Relaxed surfaces of CaSnPb2Te4 (R-3m)

Miller indices refer to the conventional cell with roughly a = 4.5 Å, c = 44.5 Å. A slab's termination, or an adsorbate's site, needn't be the most stable one. Unless it was free, the lattice is the bulk crystal's, which may come from another functional.

A (01-18) slab (4 Ca, 8 Pb, 4 Sn and 16 Te atoms), relaxed in r2SCAN with the first 16 atoms held:
32
Lattice="4.569 0 0 0 18.3168 0 0 0 24.7983" pbc="T T F"
Te 2.284 2.277 10.744
Sn 0 0.041 10.782
Pb 0 4.606 10.772
Te 2.284 6.953 10.813
Ca 0 9.199 10.782
Te 2.284 11.445 10.751
Pb 0 13.793 10.792
Te 2.284 16.121 10.82
Pb 2.284 2.327 14.006
Te 0 4.674 14.047
Ca 2.284 6.92 14.016
Te 0 9.166 13.986
Pb 2.284 11.513 14.026
Sn 2.284 16.078 14.016
Te 0 18.315 13.979
Te 0 13.842 14.054
Te 0 4.56 7.604
Te 0 9.249 7.601
Te 0 13.695 7.593
Te 0 0.078 7.714
Pb 2.284 6.927 7.722
Ca 2.284 11.484 7.697
Pb 2.284 16.101 7.749
Sn 2.284 2.363 7.763
Pb 0 0.018 17.049
Sn 0 13.757 17.036
Ca 0 4.635 17.101
Pb 0 9.192 17.076
Te 2.284 16.041 17.085
Te 2.284 2.424 17.205
Te 2.284 6.87 17.197
Te 2.284 11.559 17.194

A (01-15) slab (6 Ca, 12 Pb, 6 Sn and 24 Te atoms), relaxed in r2SCAN:
48
Lattice="9.138 0 0 2.2845 16.3603 0 0 0 25.8834" pbc="T T F"
Sn 6.839 3.868 7.754
Te 4.608 2.008 7.974
Te 9.129 2.03 7.964
Pb 4.516 15.926 8.611
Pb 9.18 16.227 8.569
Te 2.306 13.717 8.888
Te 6.85 13.721 8.881
Ca 4.573 11.657 9.584
Ca 9.142 11.652 9.565
Te 2.285 9.46 9.784
Te 6.859 9.452 9.784
Pb 4.52 7.231 10.248
Pb 9.138 7.234 10.252
Te 2.3 4.829 10.588
Te 6.862 4.81 10.568
Sn 4.477 2.691 10.88
Sn 9.23 2.712 10.857
Te 2.288 0.435 11.51
Te 6.864 0.444 11.565
Pb 6.91 14.611 11.881
Pb 2.254 14.607 12.077
Te 4.578 12.215 12.644
Te 9.133 12.229 12.63
Ca 2.284 9.98 12.942
Ca 6.853 9.98 12.942
Te 9.129 7.746 13.239
Te 4.574 7.732 13.254
Pb 2.315 5.354 13.807
Pb 6.797 5.349 14.002
Te 4.558 3.157 14.319
Te 9.135 3.166 14.374
Sn 2.193 0.888 15.026
Sn 6.946 0.909 15.004
Te 2.269 15.131 15.296
Te 6.845 15.151 15.315
Pb 4.569 12.727 15.631
Pb 9.187 12.729 15.635
Te 2.284 10.501 16.099
Te 6.848 10.509 16.099
Ca 4.565 8.308 16.318
Ca 9.134 8.304 16.3
Te 2.262 6.244 16.995
Te 6.857 6.239 17.002
Pb 4.527 3.734 17.315
Pb 9.191 4.035 17.272
Te 2.293 1.571 17.92
Te 6.814 1.592 17.909
Sn 6.868 16.093 18.129

A (0 1 -1 11) slab (8 Ca, 16 Pb, 8 Sn and 32 Te atoms), relaxed in r2SCAN:
64
Lattice="9.138 0 0 2.2845 20.8486 0 0 0 26.3863" pbc="T T F"
Sn 9.141 16.565 7.612
Te 2.242 18.437 7.738
Te 6.903 18.439 7.737
Pb 9.14 20.586 8.337
Pb 2.285 0.016 8.432
Te 4.55 2.202 8.63
Te 9.161 2.214 8.608
Ca 2.293 4.301 9.19
Ca 6.849 4.29 9.191
Te 9.13 6.533 9.321
Te 4.579 6.518 9.375
Pb 2.18 8.781 9.848
Pb 6.954 8.768 9.852
Te 4.565 11.11 10.06
Te 9.142 11.091 10.089
Sn 2.431 13.212 10.465
Sn 6.697 13.226 10.462
Te 9.135 15.6 10.469
Te 4.57 15.485 10.583
Pb 2.284 17.809 10.765
Pb 6.85 17.809 10.761
Te 4.57 20.207 11.413
Te 9.139 20.178 11.414
Ca 9.131 1.548 11.697
Ca 4.575 1.552 11.729
Te 2.276 3.745 12.239
Te 6.859 3.746 12.233
Pb 4.566 5.947 12.449
Pb 9.141 5.962 12.609
Te 2.291 8.38 12.925
Te 6.846 8.383 12.932
Sn 9.137 10.638 13.135
Sn 4.57 10.605 13.251
Te 2.278 12.863 13.461
Te 6.861 12.86 13.454
Pb 4.566 15.281 13.777
Pb 9.14 15.295 13.937
Te 2.293 17.498 14.148
Te 6.848 17.497 14.154
Ca 4.576 19.694 14.689
Ca 9.132 19.69 14.657
Te 9.137 1.036 14.973
Te 4.567 1.064 14.973
Pb 2.285 3.434 15.621
Pb 6.857 3.433 15.625
Te 9.137 5.757 15.803
Te 4.572 5.642 15.918
Sn 2.138 8.03 15.921
Sn 7.01 8.016 15.925
Te 9.142 10.133 16.326
Te 4.565 10.152 16.297
Pb 2.389 12.462 16.538
Pb 6.753 12.475 16.534
Te 9.128 14.725 17.012
Te 4.577 14.71 17.065
Ca 2.276 16.942 17.196
Ca 6.858 16.952 17.196
Te 4.546 19.029 17.779
Te 9.157 19.041 17.757
Pb 9.137 0.378 17.954
Pb 4.567 0.657 18.049
Te 2.327 2.805 18.648
Te 6.804 2.803 18.649
Sn 4.566 4.677 18.774

A (0001) slab (2 Ca, 4 Pb, 2 Sn and 8 Te atoms), relaxed in r2SCAN:
16
Lattice="4.569 0 0 0 7.9137 0 0 0 29.9923" pbc="T T F"
Sn 0 7.792 7.914
Te 2.284 1.307 9.259
Te 0 5.282 9.291
Pb 2.284 6.522 11.062
Pb 0 2.566 11.409
Te 0 0.005 13.19
Te 2.284 3.95 13.162
Ca 2.284 1.319 14.996
Ca 0 5.276 14.996
Te 0 2.633 16.802
Te 2.284 6.602 16.83
Pb 0 0.072 18.583
Pb 2.284 4.03 18.93
Te 2.284 1.331 20.733
Te 0 5.269 20.701
Sn 0 2.759 22.078
